Relaxed structures: C2/c Ta2O5(110) on Fm-3m RbCl(100)

3 cells of Ta2O5(110) on 5 of RbCl(100), with [1-10] along [001]; the film is strained by +2.1% and −4.4% in the plane and +1.8% along its normal. The learned potential PET-MAD placed the film on the substrate, for up to three pairs of terminations. DFT then relaxed up to 6 Å on each side of the interface, with the rest of the substrate held and the rest of the film rigid, and the same atoms of each slab alone.

The interface (30 Cl, 120 O, 30 Rb and 48 Ta atoms), relaxed in r2SCAN+rVV10:
228
Lattice="4.634 4.634 0 -13.902 9.268 0 0 0 50.4" pbc="T T F"
Cl -0.005 0.005 7.086
Rb -2.32 2.321 7.089
Rb 2.314 2.321 7.089
Cl -4.639 4.639 7.086
Cl -0.005 4.639 7.086
Rb -6.954 6.955 7.089
Rb -2.32 6.955 7.089
Cl -9.273 9.273 7.086
Cl -4.639 9.273 7.086
Rb -6.954 11.589 7.089
Rb 0.008 0.008 10.346
Cl -2.314 2.325 10.336
Cl 2.32 2.325 10.336
Rb -4.626 4.642 10.346
Rb 0.008 4.642 10.346
Cl -6.948 6.959 10.336
Cl -2.314 6.959 10.336
Rb -9.26 9.276 10.346
Rb -4.626 9.276 10.346
Cl -6.948 11.592 10.336
Cl 0 0 13.631
Rb -2.317 2.317 13.631
Rb 2.317 2.317 13.631
Cl -4.634 4.634 13.631
Cl 0 4.634 13.631
Rb -6.951 6.951 13.631
Rb -2.317 6.951 13.631
Cl -9.268 9.268 13.631
Cl -4.634 9.268 13.631
Rb -6.951 11.585 13.631
Rb 0 0 16.908
Cl -2.317 2.317 16.908
Cl 2.317 2.317 16.908
Rb -4.634 4.634 16.908
Rb 0 4.634 16.908
Cl -6.951 6.951 16.908
Cl -2.317 6.951 16.908
Rb -9.268 9.268 16.908
Rb -4.634 9.268 16.908
Cl -6.951 11.585 16.908
Cl 0.013 4.635 20.097
Rb -2.324 6.954 20.109
Rb -2.286 2.304 20.153
Cl -4.621 4.622 20.249
Rb -7.015 6.815 20.194
Cl -9.071 9.34 20.227
Rb -11.632 11.501 20.166
Rb -6.857 11.769 20.198
Cl -4.792 9.228 20.261
Cl -9.342 13.821 20.272
Cl -2.248 6.884 23.182
Cl 2.11 2.153 23.263
Rb 0.129 4.705 23.352
Cl -2.204 2.411 23.531
Rb -8.734 9.99 23.466
Rb -4.508 4.601 23.639
Cl -7.352 6.283 23.614
Cl -11.038 7.823 23.621
Rb -4.924 8.687 23.557
Rb 4.234 4.412 23.982
O -0.855 3.814 25.739
O -5.434 6.885 25.71
O -10.106 9.854 25.743
O 1.355 5.525 25.831
O -3.324 8.739 25.825
O -8.009 11.615 25.837
Ta -11.47 8.495 26.047
Ta -2.235 2.486 26.073
Ta -6.957 5.7 26.081
O -12.742 9.639 26.632
O -3.493 3.618 26.686
O -10.217 12.742 26.748
O -0.913 6.619 26.763
O -8.141 6.803 26.828
O -5.557 9.72 26.762
Ta 0 4.839 27.12
Ta -4.623 7.921 27.125
Ta -9.344 10.937 27.128
O -1.211 1.671 27.384
O -5.912 4.82 27.37
O -10.585 7.838 27.509
O 0.943 3.446 27.937
O -3.654 6.549 27.913
Ta -0.415 7.887 28.045
O -8.336 9.589 27.955
Ta 4.262 4.708 28.058
Ta -5.038 10.896 28.137
O -1.485 4.729 28.42
O -6.112 7.817 28.408
O -10.8 10.876 28.428
O 0.771 6.179 28.632
O -3.867 9.245 28.644
O -8.537 12.299 28.647
O 2.872 4.375 29.33
O -1.763 7.481 29.342
O 0.639 1.091 29.42
O -3.99 4.214 29.415
Ta -2.767 5.594 29.448
O -6.414 10.529 29.386
Ta 1.83 2.502 29.455
O -8.627 7.258 29.492
Ta -7.426 8.658 29.453
O -1.777 2.479 30.364
O -6.41 5.566 30.363
Ta 1.555 5.752 30.388
O -11.053 8.648 30.37
Ta -3.071 8.831 30.414
Ta -7.72 11.92 30.403
O 0.601 3.917 30.541
O -4.032 7.002 30.536
O -8.667 10.079 30.545
O -1.863 5.26 31.197
O -6.497 8.349 31.197
O -11.131 11.439 31.197
O 0.332 6.62 31.461
O -4.302 9.709 31.461
O -8.936 12.799 31.461
Ta -0.841 3.361 31.764
Ta -5.475 6.45 31.764
Ta -10.109 9.539 31.764
O 2.536 4.916 31.926
O -2.098 8.005 31.926
O -6.732 11.094 31.926
O 0.036 1.946 32.507
O -4.598 5.035 32.507
O -9.232 8.124 32.507
Ta 3.408 3.5 32.671
Ta -1.226 6.589 32.671
Ta -5.86 9.678 32.671
O -2.396 3.33 32.98
O -7.03 6.419 32.98
O -11.664 9.509 32.98
O -0.202 4.687 33.239
O -4.836 7.777 33.239
O -9.47 10.866 33.239
O 1.975 2.929 33.897
O -2.659 6.018 33.897
O -7.293 9.107 33.897
Ta 1.032 1.099 34.065
Ta -3.603 4.189 34.065
Ta -8.236 7.278 34.065
O -0.261 7.445 34.078
O -4.896 10.535 34.078
O -9.53 13.624 34.078
O 1.959 5.676 34.943
O -2.675 8.765 34.943
O -7.309 11.855 34.943
Ta 0.663 4.303 34.959
Ta -3.971 7.393 34.959
Ta -8.605 10.482 34.959
O -0.277 2.471 35.128
O -4.911 5.56 35.128
O -9.545 8.649 35.128
O -2.735 3.801 35.785
O -7.369 6.89 35.785
O -12.003 9.979 35.785
O -0.54 5.161 36.049
O -5.174 8.25 36.049
O -9.808 11.339 36.049
Ta -1.714 1.902 36.352
Ta -6.348 4.991 36.352
Ta -10.982 8.08 36.352
O 1.663 3.456 36.513
O -2.971 6.546 36.513
O -7.605 9.635 36.513
O 3.797 5.12 37.094
O -0.836 8.21 37.094
O -5.47 11.299 37.094
Ta -2.098 5.13 37.258
Ta -6.732 8.219 37.258
Ta -11.366 11.309 37.258
O 1.366 6.505 37.567
O -3.268 9.594 37.567
O -7.902 12.683 37.567
O -1.074 3.228 37.826
O -5.708 6.317 37.826
O -10.342 9.407 37.826
O 1.098 1.501 38.505
O -3.536 4.59 38.505
O -8.17 7.679 38.505
O -1.147 6.026 38.628
Ta 0.147 7.396 38.606
O -5.781 9.115 38.628
Ta -4.487 10.486 38.606
O -10.415 12.204 38.628
Ta -9.121 13.575 38.606
O 1.004 4.286 39.513
O -3.63 7.376 39.513
O -8.264 10.465 39.513
O -1.188 1.045 39.612
Ta -0.202 2.897 39.61
O -5.822 4.134 39.612
Ta -4.836 5.986 39.61
O -10.456 7.224 39.612
Ta -9.47 9.076 39.61
O 0.906 6.948 40.39
O -3.728 10.037 40.39
O -8.362 13.127 40.39
O -1.485 3.769 40.668
O -6.119 6.858 40.668
O -10.753 9.947 40.668
Ta 2.07 5.259 40.871
Ta -2.564 8.348 40.871
Ta -7.198 11.438 40.871
O 0.691 1.882 41.139
O -3.943 4.971 41.139
O -8.577 8.06 41.139
O 2.952 3.597 41.284
O -1.682 6.687 41.284
O -6.316 9.776 41.284
Ta -2.98 3.604 41.981
Ta -7.614 6.693 41.981
Ta -12.248 9.782 41.981
O -2.059 1.831 42.221
O 0.593 4.719 42.161
O -6.693 4.92 42.221
O -4.042 7.808 42.161
O -11.327 8.009 42.221
O -8.675 10.898 42.161
Ta -0.721 5.879 42.608
Ta -5.355 8.968 42.608
Ta -9.989 12.057 42.608
O 0.242 7.391 43.181
O -4.392 10.48 43.181
O -9.026 13.57 43.181
O -2.065 4.726 43.313
O -6.699 7.815 43.313
O -11.333 10.904 43.313

The strained slab of C2/c Ta2O5(110) alone (120 O and 48 Ta atoms), relaxed in r2SCAN+rVV10:
168
Lattice="4.634 4.634 0 -13.902 9.268 0 0 0 30.72" pbc="T T F"
O -0.889 3.757 6.565
O -5.524 6.846 6.565
O -10.158 9.936 6.565
O 1.433 5.723 6.689
O -3.202 8.812 6.689
O -7.835 11.902 6.689
Ta -2.232 2.598 7.267
Ta -6.866 5.688 7.267
Ta -11.5 8.777 7.266
O -0.892 6.668 7.639
O -5.527 9.757 7.639
O -10.161 12.846 7.639
O -3.538 3.766 7.714
O -8.172 6.855 7.714
O -12.806 9.944 7.714
Ta 0.027 4.886 7.88
Ta -4.607 7.975 7.88
Ta -9.241 11.065 7.88
O -1.262 1.799 8.593
O -5.896 4.888 8.593
O -10.531 7.977 8.593
O 0.979 3.523 8.746
O -3.655 6.612 8.746
O -8.289 9.702 8.746
Ta 4.255 4.769 9.002
Ta -0.379 7.859 9.002
Ta -5.013 10.948 9.002
O -1.469 4.738 9.201
O -6.104 7.828 9.201
O -10.738 10.917 9.201
O 0.786 6.178 9.471
O -3.848 9.268 9.471
O -8.482 12.357 9.471
Ta 1.876 2.512 10.27
O 2.874 4.361 10.259
Ta -2.758 5.602 10.27
O -1.76 7.45 10.259
Ta -7.392 8.691 10.27
O -6.394 10.54 10.259
O 0.689 1.105 10.364
O -3.945 4.194 10.364
O -8.579 7.284 10.364
O -1.793 2.472 11.23
O -6.427 5.561 11.23
O -11.061 8.651 11.23
Ta 1.549 5.736 11.262
Ta -3.085 8.826 11.262
Ta -7.719 11.915 11.262
O 0.59 3.91 11.368
O -4.044 6.999 11.368
O -8.678 10.088 11.368
O -1.868 5.263 12.043
O -6.502 8.352 12.043
O -11.136 11.442 12.043
O 0.327 6.623 12.307
O -4.308 9.712 12.307
O -8.941 12.802 12.307
Ta -0.847 3.364 12.61
Ta -5.481 6.453 12.61
Ta -10.115 9.543 12.61
O 2.53 4.919 12.772
O -2.104 8.008 12.772
O -6.738 11.097 12.772
O 0.03 1.949 13.353
O -4.604 5.038 13.353
O -9.238 8.127 13.353
Ta 3.403 3.503 13.517
Ta -1.231 6.592 13.517
Ta -5.865 9.682 13.517
O -2.401 3.333 13.826
O -7.035 6.422 13.826
O -11.669 9.512 13.826
O -0.207 4.69 14.085
O -4.841 7.78 14.085
O -9.475 10.869 14.085
O 1.969 2.932 14.743
O -2.665 6.021 14.743
O -7.299 9.111 14.743
Ta 1.026 1.102 14.911
Ta -3.608 4.192 14.911
Ta -8.242 7.281 14.911
O -0.267 7.449 14.924
O -4.901 10.538 14.924
O -9.535 13.627 14.924
Ta 0.657 4.306 15.805
O 1.954 5.679 15.789
Ta -3.977 7.396 15.805
O -2.68 8.768 15.789
Ta -8.611 10.485 15.805
O -7.314 11.858 15.789
O -0.283 2.474 15.974
O -4.917 5.563 15.974
O -9.551 8.653 15.974
O -2.741 3.804 16.63
O -7.375 6.893 16.63
O -12.009 9.982 16.63
O -0.546 5.164 16.894
O -5.18 8.253 16.894
O -9.814 11.342 16.894
Ta -1.719 1.905 17.197
Ta -6.353 4.994 17.197
Ta -10.987 8.083 17.197
O 1.658 3.46 17.359
O -2.976 6.549 17.359
O -7.61 9.638 17.359
O 3.792 5.124 17.94
O -0.842 8.213 17.94
O -5.476 11.302 17.94
Ta -2.104 5.133 18.104
Ta -6.738 8.222 18.104
Ta -11.372 11.312 18.104
O 1.36 6.508 18.413
O -3.273 9.597 18.413
O -7.908 12.687 18.413
O -1.079 3.231 18.672
O -5.713 6.32 18.672
O -10.347 9.41 18.672
O 1.092 1.504 19.351
O -3.542 4.593 19.351
O -8.176 7.682 19.351
O -1.152 6.029 19.474
Ta 0.142 7.4 19.452
O -5.786 9.118 19.474
Ta -4.492 10.489 19.452
O -10.42 12.208 19.474
Ta -9.126 13.578 19.452
O 0.999 4.29 20.358
O -3.635 7.379 20.358
O -8.269 10.468 20.358
O -1.193 1.048 20.458
Ta -0.208 2.9 20.456
O -5.827 4.137 20.458
Ta -4.842 5.989 20.456
O -10.461 7.227 20.458
Ta -9.476 9.079 20.456
O 0.901 6.951 21.236
O -3.733 10.04 21.236
O -8.367 13.13 21.236
O -1.491 3.772 21.514
O -6.125 6.861 21.514
O -10.759 9.95 21.514
Ta 2.065 5.262 21.717
Ta -2.569 8.352 21.717
Ta -7.203 11.441 21.717
O 0.685 1.885 21.984
O -3.948 4.974 21.984
O -8.582 8.063 21.984
O 2.946 3.6 22.13
O -1.688 6.69 22.13
O -6.322 9.779 22.13
Ta -2.986 3.607 22.827
Ta -7.62 6.696 22.827
Ta -12.254 9.785 22.827
O 0.587 4.722 23.007
O -4.047 7.812 23.007
O -8.681 10.901 23.007
O -2.065 1.834 23.067
O -6.699 4.923 23.067
O -11.333 8.012 23.067
Ta -0.726 5.882 23.454
Ta -5.36 8.971 23.454
Ta -9.994 12.06 23.454
O 0.236 7.394 24.026
O -4.398 10.483 24.026
O -9.032 13.573 24.026
O -2.07 4.729 24.159
O -6.704 7.818 24.159
O -11.338 10.907 24.159
